Relaxed structures: Fm-3m LiF(100) on Cmme Pb2OClF(010)

4 cells of LiF(100) on 1 of Pb2OClF(010), with [01-1] along [100]; the film is strained by +2.2% and +2.1% in the plane and −1.1% along its normal. The learned potential PET-MAD placed the film on the substrate, for up to three pairs of terminations. DFT then relaxed up to 6 Å on each side of the interface, with the rest of the substrate held and the rest of the film rigid, and the same atoms of each slab alone.

The interface (6 Cl, 42 F, 36 Li, 6 O and 12 Pb atoms), relaxed in r2SCAN+rVV10:
102
Lattice="5.7265 0 0 0 5.7346 0 0 0 50.4" pbc="T T F"
Cl 0.005 4.505 7.174
Pb 0 1.211 8.598
Pb 2.863 4.424 8.648
O 1.449 0.045 9.932
O 4.272 0.05 9.931
F 1.478 2.909 9.955
F 4.249 2.906 9.958
Pb 5.723 4.495 11.217
Pb 2.86 1.296 11.264
Cl 0 1.28 13.091
Cl 2.863 4.455 13.091
Pb 2.863 1.272 14.905
Pb 0 4.463 14.905
O 1.432 0 16.208
O 4.295 0 16.208
F 1.432 2.867 16.208
F 4.295 2.867 16.208
Pb 0 1.272 17.51
Pb 2.863 4.463 17.51
Cl 2.863 1.28 19.324
Cl 0 4.455 19.324
Pb 2.87 4.414 21.107
Pb 0.007 1.233 21.178
F 1.502 2.825 22.434
F 4.24 2.826 22.433
O 1.464 5.66 22.431
O 4.278 5.657 22.431
Pb 2.87 1.292 23.725
Pb 0.008 4.518 23.771
Cl 0.019 1.341 24.95
Li 0.099 1.151 27.45
F 1.556 2.602 27.491
F 4.369 2.605 27.505
F 1.551 5.429 27.451
F 4.376 5.426 27.462
Li 2.967 1.155 27.572
Li 0.099 4.001 27.568
Li 2.964 4.012 27.588
F 0.102 1.144 29.442
F 2.963 1.142 29.472
Li 1.528 2.576 29.463
Li 4.4 2.577 29.465
F 0.103 4.019 29.47
F 2.962 4.022 29.486
Li 1.527 5.454 29.457
Li 4.402 5.453 29.458
Li 0.102 1.146 31.43
Li 2.964 1.146 31.435
F 1.53 2.579 31.425
F 4.399 2.579 31.424
Li 0.102 4.017 31.435
Li 2.964 4.017 31.433
F 1.53 5.451 31.426
F 4.399 5.451 31.426
F 0.101 1.148 33.392
F 2.964 1.148 33.392
Li 1.533 2.582 33.392
Li 4.396 2.582 33.392
F 0.101 4.015 33.392
F 2.964 4.015 33.392
Li 1.533 5.449 33.392
Li 4.396 5.449 33.392
Li 0.101 1.148 35.352
Li 2.964 1.148 35.352
F 1.533 2.582 35.352
F 4.396 2.582 35.352
Li 0.101 4.015 35.352
Li 2.964 4.015 35.352
F 1.533 5.449 35.352
F 4.396 5.449 35.352
F 0.101 1.148 37.313
F 2.964 1.148 37.313
Li 1.533 2.582 37.313
Li 4.396 2.582 37.313
F 0.101 4.015 37.313
F 2.964 4.015 37.313
Li 1.533 5.449 37.313
Li 4.396 5.449 37.313
Li 0.101 1.148 39.274
Li 2.964 1.148 39.274
F 1.533 2.582 39.274
F 4.396 2.582 39.274
Li 0.101 4.015 39.274
Li 2.964 4.015 39.274
F 1.533 5.449 39.274
F 4.396 5.449 39.274
F 0.103 1.147 41.237
F 2.967 1.147 41.237
Li 1.538 2.584 41.25
Li 4.401 2.584 41.25
F 0.103 4.014 41.237
F 2.967 4.014 41.237
Li 1.538 5.452 41.25
Li 4.401 5.452 41.25
Li 0.102 1.146 43.161
Li 2.965 1.146 43.161
F 1.538 2.581 43.24
F 4.401 2.581 43.24
Li 0.102 4.013 43.161
Li 2.965 4.013 43.161
F 1.538 5.448 43.24
F 4.401 5.448 43.24

The strained slab of Fm-3m LiF(100) alone (36 F and 36 Li atoms), relaxed in r2SCAN+rVV10:
72
Lattice="5.7265 0 0 0 5.7346 0 0 0 28.8" pbc="T T F"
F 1.54 2.579 6.526
F 4.404 2.579 6.526
F 1.54 5.446 6.526
F 4.403 5.446 6.526
Li 0.107 1.146 6.586
Li 2.969 1.141 6.586
Li 0.104 4.011 6.585
Li 2.968 4.01 6.585
F 0.108 1.145 8.515
F 2.971 1.146 8.515
Li 1.537 2.58 8.502
Li 4.399 2.578 8.502
F 0.108 4.013 8.515
F 2.971 4.013 8.515
Li 1.537 5.446 8.503
Li 4.4 5.445 8.502
Li 0.105 1.146 10.477
Li 2.969 1.145 10.477
F 1.539 2.58 10.477
F 4.402 2.58 10.477
Li 0.103 4.014 10.477
Li 2.967 4.012 10.479
F 1.539 5.447 10.477
F 4.402 5.447 10.477
F 0.105 1.147 12.442
F 2.969 1.147 12.442
Li 1.537 2.581 12.442
Li 4.4 2.581 12.442
F 0.105 4.014 12.442
F 2.969 4.014 12.442
Li 1.537 5.448 12.442
Li 4.4 5.448 12.442
Li 0.105 1.147 14.403
Li 2.969 1.147 14.403
F 1.537 2.581 14.403
F 4.4 2.581 14.403
Li 0.105 4.014 14.403
Li 2.969 4.014 14.403
F 1.537 5.448 14.403
F 4.4 5.448 14.403
F 0.105 1.147 16.363
F 2.969 1.147 16.363
Li 1.537 2.581 16.363
Li 4.4 2.581 16.363
F 0.105 4.014 16.363
F 2.969 4.014 16.363
Li 1.537 5.448 16.363
Li 4.4 5.448 16.363
Li 0.105 1.147 18.324
Li 2.969 1.147 18.324
F 1.537 2.581 18.324
F 4.4 2.581 18.324
Li 0.105 4.014 18.324
Li 2.969 4.014 18.324
F 1.537 5.448 18.324
F 4.4 5.448 18.324
F 0.107 1.146 20.288
F 2.971 1.146 20.288
Li 1.542 2.583 20.3
Li 4.406 2.583 20.3
F 0.107 4.013 20.288
F 2.971 4.013 20.288
Li 1.542 5.451 20.3
Li 4.406 5.451 20.3
Li 0.106 1.145 22.211
Li 2.97 1.145 22.211
Li 0.106 4.013 22.211
Li 2.97 4.013 22.211
F 1.542 2.58 22.291
F 4.405 2.58 22.291
F 1.542 5.447 22.291
F 4.405 5.447 22.291
